Relaxed structures from a DFT study of the fcc Cu(111) / 4 atomic planes of rock-salt ZrN(001) / fcc Cu(111) junction

They can include metastable forms and reference structures, such as a clean host or a free molecule. Learned potentials proposed many of the starting structures, and made any amorphous part.

The stack (Cu151N32Zr32), relaxed in r2SCAN under constraints:
215
Lattice="9.1349 0 0 0.2338 9.1304 0 0 0 42" pbc="T T F"
Cu 7.662 0.351 6.5
Cu 0.978 0.96 6.5
Cu 3.43 1.569 6.5
Cu 5.881 2.177 6.5
Cu 8.333 2.786 6.5
Cu 1.65 3.395 6.5
Cu 4.101 4.003 6.5
Cu 6.553 4.612 6.5
Cu 9.004 5.221 6.5
Cu 2.321 5.829 6.5
Cu 4.773 6.438 6.5
Cu 7.224 7.047 6.5
Cu 0.541 7.656 6.5
Cu 2.992 8.264 6.5
Cu 5.444 8.873 6.5
Cu 3.812 0.159 8.561
Cu 6.264 0.768 8.561
Cu 8.715 1.377 8.561
Cu 2.032 1.985 8.561
Cu 4.483 2.594 8.561
Cu 6.935 3.203 8.561
Cu 0.252 3.811 8.561
Cu 2.703 4.42 8.561
Cu 5.155 5.029 8.561
Cu 7.606 5.637 8.561
Cu 0.923 6.246 8.561
Cu 3.375 6.855 8.561
Cu 5.826 7.464 8.561
Cu 8.278 8.072 8.561
Cu 1.594 8.681 8.561
Cu 2.418 0.573 10.601
Cu 4.856 1.183 10.617
Cu 7.31 1.784 10.62
Cu 0.636 2.398 10.602
Cu 3.069 3.009 10.627
Cu 5.535 3.609 10.613
Cu 7.988 4.227 10.603
Cu 1.294 4.824 10.635
Cu 3.758 5.441 10.603
Cu 6.208 6.055 10.601
Cu 8.66 6.644 10.627
Cu 1.975 7.271 10.602
Cu 4.431 7.88 10.603
Cu 6.88 8.477 10.617
Cu 9.324 9.094 10.612
Cu 1.033 0.982 12.631
Cu 8.376 2.818 12.628
Cu 6.586 4.656 12.632
Cu 2.354 5.854 12.642
Cu 4.812 6.48 12.642
Cu 3.044 8.294 12.642
Cu 7.674 0.362 12.687
Cu 3.454 1.609 12.691
Cu 5.9 2.181 12.689
Cu 1.653 3.411 12.736
Cu 4.13 4.021 12.657
Cu 9.026 5.216 12.738
Cu 7.273 7.059 12.693
Cu 0.569 7.676 12.655
Cu 5.491 8.907 12.672
Cu 8.777 1.404 14.602
Cu 6.979 3.248 14.6
Cu 3.88 0.199 14.703
Cu 2.733 4.45 14.709
Cu 5.186 5.079 14.659
Cu 0.965 6.261 14.707
Cu 3.422 6.89 14.697
Cu 5.879 7.515 14.708
Cu 1.659 8.698 14.663
Cu 2.08 1.991 14.818
Cu 4.529 2.651 14.811
Cu 7.625 5.669 14.831
Cu 8.346 8.1 14.797
Cu 6.341 0.827 14.943
Cu 0.268 3.811 14.982
Zr 9.021 1.166 17.287
Zr 6.781 3.468 17.285
Zr 4.556 5.75 17.341
Zr 2.344 8.016 17.344
Zr 4.439 1.167 17.362
Zr 2.229 3.465 17.373
Zr 9.136 5.751 17.376
Zr 6.899 8.015 17.363
N 2.155 1.183 17.533
N 6.721 1.17 17.518
N 4.512 3.448 17.533
N 9.082 3.468 17.511
N 2.29 5.748 17.541
N 6.853 5.733 17.531
N 4.61 8.014 17.546
N 9.182 8.034 17.534
N 4.443 1.172 19.62
N 9.015 1.177 19.602
N 2.225 3.464 19.628
N 6.79 3.461 19.602
N 4.564 5.742 19.648
N 9.136 5.746 19.63
N 2.338 8.023 19.649
N 6.901 8.02 19.621
Zr 2.152 1.181 19.736
Zr 6.737 1.185 19.732
Zr 9.064 3.449 19.729
Zr 4.517 3.453 19.732
Zr 2.28 5.741 19.732
Zr 6.851 5.73 19.736
Zr 4.623 8.027 19.737
Zr 9.185 8.038 19.734
Zr 4.451 1.182 22.008
Zr 9.005 1.174 22.013
Zr 2.219 3.466 22.008
Zr 6.788 3.451 22.013
Zr 4.561 5.738 22.048
Zr 9.136 5.741 22.01
Zr 2.333 8.02 22.049
Zr 6.913 8.027 22.01
N 2.16 1.178 22.126
N 6.728 1.175 22.132
N 4.503 3.46 22.14
N 9.07 3.456 22.128
N 2.28 5.741 22.148
N 6.848 5.738 22.126
N 4.624 8.027 22.138
N 9.192 8.023 22.142
N 4.437 1.182 24.215
N 9.005 1.172 24.216
N 2.212 3.464 24.234
N 6.786 3.452 24.217
N 4.562 5.749 24.208
N 9.134 5.734 24.237
N 2.344 8.022 24.213
N 6.913 8.013 24.217
Zr 2.152 1.226 24.379
Zr 6.737 1.185 24.428
Zr 4.524 3.415 24.434
Zr 9.052 3.436 24.409
Zr 6.895 5.727 24.38
Zr 9.149 8.048 24.439
Zr 4.663 8.067 24.417
Zr 2.236 5.698 24.466
Cu 4.699 5.741 26.163
Cu 2.344 8.17 26.174
Cu 1.648 3.358 26.946
Cu 9.001 5.193 26.935
Cu 0.953 0.967 27.085
Cu 3.399 1.322 27.073
Cu 5.942 2.235 27.148
Cu 6.595 4.559 27.091
Cu 7.005 6.999 27.068
Cu 5.693 9.096 27.07
Cu 7.745 0.379 27.15
Cu 8.365 2.787 27.154
Cu 4.034 3.748 27.226
Cu 0.319 7.567 27.228
Cu 2.338 5.81 27.253
Cu 4.138 7.541 27.44
Cu 2.053 1.954 29.131
Cu 0.277 3.802 29.14
Cu 5.125 5.042 29.095
Cu 7.613 5.625 29.127
Cu 1.642 8.617 29.093
Cu 3.842 0.109 29.227
Cu 6.301 0.77 29.238
Cu 8.754 1.353 29.219
Cu 4.496 2.513 29.234
Cu 6.947 3.207 29.22
Cu 2.692 4.347 29.227
Cu 0.886 6.202 29.226
Cu 5.816 7.461 29.233
Cu 8.233 8.053 29.236
Cu 3.307 6.755 29.418
Cu 2.399 0.535 31.23
Cu 0.642 2.38 31.242
Cu 5.535 3.583 31.248
Cu 8.003 4.2 31.241
Cu 6.205 6.001 31.23
Cu 9.332 9.059 31.248
Cu 4.869 1.141 31.288
Cu 7.324 1.763 31.275
Cu 3.082 2.946 31.267
Cu 1.304 4.799 31.268
Cu 3.766 5.356 31.302
Cu 8.632 6.623 31.266
Cu 1.923 7.246 31.303
Cu 4.423 7.838 31.305
Cu 6.872 8.457 31.289
Cu 7.689 0.335 33.318
Cu 1.005 0.944 33.318
Cu 3.457 1.553 33.318
Cu 5.908 2.161 33.318
Cu 8.36 2.77 33.318
Cu 1.676 3.379 33.318
Cu 4.128 3.987 33.318
Cu 6.58 4.596 33.318
Cu 9.031 5.205 33.318
Cu 2.348 5.813 33.318
Cu 4.799 6.422 33.318
Cu 7.251 7.031 33.318
Cu 0.568 7.639 33.318
Cu 3.019 8.248 33.318
Cu 5.471 8.857 33.318
Cu 3.839 0.143 35.379
Cu 6.29 0.752 35.379
Cu 8.742 1.361 35.379
Cu 2.059 1.969 35.379
Cu 4.51 2.578 35.379
Cu 6.962 3.187 35.379
Cu 0.278 3.795 35.379
Cu 2.73 4.404 35.379
Cu 5.182 5.013 35.379
Cu 7.633 5.621 35.379
Cu 0.95 6.23 35.379
Cu 3.401 6.839 35.379
Cu 5.853 7.448 35.379
Cu 8.304 8.056 35.379
Cu 1.621 8.665 35.379

One of the parted halves (Cu75N32Zr32), relaxed in r2SCAN with the first 30 atoms held:
139
Lattice="9.1349 0 0 0.2338 9.1304 0 0 0 42" pbc="T T F"
Cu 7.662 0.351 6.5
Cu 0.978 0.96 6.5
Cu 3.43 1.569 6.5
Cu 5.881 2.177 6.5
Cu 8.333 2.786 6.5
Cu 1.65 3.395 6.5
Cu 4.101 4.003 6.5
Cu 6.553 4.612 6.5
Cu 9.004 5.221 6.5
Cu 2.321 5.829 6.5
Cu 4.773 6.438 6.5
Cu 7.224 7.047 6.5
Cu 0.541 7.656 6.5
Cu 2.992 8.264 6.5
Cu 5.444 8.873 6.5
Cu 3.812 0.159 8.561
Cu 6.264 0.768 8.561
Cu 8.715 1.377 8.561
Cu 2.032 1.985 8.561
Cu 4.483 2.594 8.561
Cu 6.935 3.203 8.561
Cu 0.252 3.811 8.561
Cu 2.703 4.42 8.561
Cu 5.155 5.029 8.561
Cu 7.606 5.637 8.561
Cu 0.923 6.246 8.561
Cu 3.375 6.855 8.561
Cu 5.826 7.464 8.561
Cu 8.278 8.072 8.561
Cu 1.594 8.681 8.561
Cu 2.41 0.574 10.607
Cu 4.869 1.162 10.622
Cu 7.318 1.783 10.598
Cu 0.638 2.393 10.607
Cu 3.086 3.003 10.612
Cu 5.534 3.608 10.602
Cu 7.993 4.213 10.608
Cu 1.289 4.836 10.62
Cu 3.751 5.436 10.601
Cu 6.206 6.043 10.611
Cu 8.638 6.651 10.641
Cu 1.972 7.267 10.599
Cu 4.419 7.877 10.607
Cu 6.87 8.462 10.643
Cu 9.331 9.092 10.595
Cu 7.697 0.362 12.632
Cu 5.919 2.191 12.641
Cu 6.606 4.619 12.636
Cu 2.353 5.85 12.644
Cu 4.8 6.469 12.629
Cu 0.568 7.675 12.633
Cu 3.017 8.308 12.65
Cu 1.017 0.987 12.66
Cu 3.478 1.585 12.671
Cu 8.391 2.794 12.653
Cu 1.689 3.428 12.665
Cu 4.139 4.026 12.66
Cu 9.003 5.236 12.722
Cu 5.465 8.85 12.73
Cu 7.203 7.016 12.781
Cu 5.26 5.109 14.608
Cu 3.438 6.913 14.637
Cu 6.306 0.795 14.67
Cu 8.757 1.38 14.727
Cu 2.09 2.026 14.712
Cu 4.559 2.655 14.75
Cu 7.009 3.23 14.654
Cu 0.984 6.273 14.685
Cu 8.302 8.073 14.654
Cu 1.623 8.708 14.715
Cu 3.835 0.222 14.812
Cu 0.336 3.813 14.775
Cu 2.792 4.478 14.767
Cu 7.704 5.617 15.114
Cu 5.84 7.526 15.186
Zr 0.911 0.776 17.322
Zr 5.466 0.781 17.309
Zr 3.23 3.036 17.324
Zr 7.824 3.036 17.298
Zr 1.028 5.32 17.309
Zr 5.572 5.308 17.287
Zr 3.348 7.62 17.289
Zr 7.952 7.633 17.319
N 3.198 0.749 17.541
N 7.761 0.776 17.55
N 5.521 3.046 17.544
N 0.95 3.056 17.544
N 3.297 5.321 17.542
N 7.86 5.346 17.506
N 1.089 7.616 17.548
N 5.658 7.604 17.497
N 0.906 0.767 19.617
N 5.472 0.762 19.615
N 3.242 3.044 19.616
N 7.811 3.052 19.614
N 1.016 5.33 19.615
N 5.587 5.33 19.613
N 3.367 7.611 19.613
N 7.931 7.615 19.618
Zr 3.19 0.758 19.741
Zr 7.756 0.769 19.74
Zr 5.528 3.049 19.738
Zr 0.958 3.051 19.743
Zr 3.304 5.33 19.736
Zr 7.866 5.332 19.721
Zr 1.084 7.612 19.74
Zr 5.646 7.607 19.715
Zr 0.903 0.764 21.979
Zr 5.471 0.764 21.982
Zr 3.246 3.047 21.978
Zr 7.812 3.046 21.983
Zr 1.02 5.33 21.982
Zr 5.588 5.329 21.986
N 7.871 5.329 22.044
Zr 3.362 7.611 21.984
N 5.646 7.611 22.04
Zr 7.929 7.612 21.984
N 3.187 0.764 22.067
N 7.753 0.763 22.068
N 0.962 3.047 22.07
N 5.53 3.047 22.066
N 3.305 5.33 22.064
N 1.078 7.611 22.068
Zr 3.189 0.761 24.196
Zr 7.753 0.761 24.198
Zr 0.96 3.049 24.197
Zr 5.53 3.049 24.197
Zr 3.306 5.331 24.196
Zr 7.869 5.331 24.187
Zr 1.077 7.609 24.198
Zr 5.647 7.609 24.186
N 0.904 0.765 24.349
N 3.244 3.045 24.349
N 5.472 0.763 24.351
N 7.812 3.047 24.351
N 1.019 5.329 24.351
N 5.588 5.329 24.354
N 3.363 7.611 24.353
N 7.93 7.612 24.353

One of the parted halves (Cu75), relaxed in r2SCAN with the first 30 atoms held:
75
Lattice="9.1349 0 0 0.2338 9.1304 0 0 0 42" pbc="T T F"
Cu 0.451 0.438 33.189
Cu 2.903 1.047 33.189
Cu 5.354 1.656 33.189
Cu 7.806 2.265 33.189
Cu 1.123 2.873 33.189
Cu 3.574 3.482 33.189
Cu 6.026 4.091 33.189
Cu 8.477 4.699 33.189
Cu 1.794 5.308 33.189
Cu 4.246 5.917 33.189
Cu 6.697 6.525 33.189
Cu 9.149 7.134 33.189
Cu 2.465 7.743 33.189
Cu 4.917 8.352 33.189
Cu 7.368 8.96 33.189
Cu 5.737 0.247 35.25
Cu 8.188 0.855 35.25
Cu 1.505 1.464 35.25
Cu 3.956 2.073 35.25
Cu 6.408 2.681 35.25
Cu 8.859 3.29 35.25
Cu 2.176 3.899 35.25
Cu 4.628 4.507 35.25
Cu 7.079 5.116 35.25
Cu 0.396 5.725 35.25
Cu 2.847 6.333 35.25
Cu 5.299 6.942 35.25
Cu 7.751 7.551 35.25
Cu 1.067 8.16 35.25
Cu 3.519 8.768 35.25
Cu 0.424 0.411 27.049
Cu 2.876 1.02 27.049
Cu 5.327 1.629 27.049
Cu 7.779 2.237 27.049
Cu 1.095 2.846 27.049
Cu 3.547 3.454 27.049
Cu 5.998 4.063 27.049
Cu 8.45 4.672 27.049
Cu 1.767 5.281 27.049
Cu 4.218 5.889 27.049
Cu 6.67 6.498 27.049
Cu 9.121 7.107 27.049
Cu 2.438 7.715 27.049
Cu 4.89 8.324 27.049
Cu 7.341 8.933 27.049
Cu 5.709 0.219 29.086
Cu 8.161 0.827 29.086
Cu 1.478 1.436 29.086
Cu 3.929 2.045 29.086
Cu 6.381 2.654 29.086
Cu 8.833 3.262 29.086
Cu 2.149 3.871 29.086
Cu 4.601 4.48 29.085
Cu 7.052 5.089 29.085
Cu 0.369 5.697 29.086
Cu 2.821 6.306 29.086
Cu 5.272 6.915 29.086
Cu 7.724 7.523 29.086
Cu 1.04 8.132 29.086
Cu 3.492 8.741 29.086
Cu 1.854 0.024 31.138
Cu 4.306 0.633 31.138
Cu 6.757 1.242 31.138
Cu 0.074 1.85 31.138
Cu 2.526 2.459 31.138
Cu 4.977 3.068 31.138
Cu 7.429 3.676 31.138
Cu 0.746 4.285 31.138
Cu 3.197 4.894 31.138
Cu 5.649 5.502 31.138
Cu 8.1 6.111 31.138
Cu 1.417 6.72 31.138
Cu 3.869 7.329 31.138
Cu 6.32 7.937 31.138
Cu 8.772 8.546 31.138
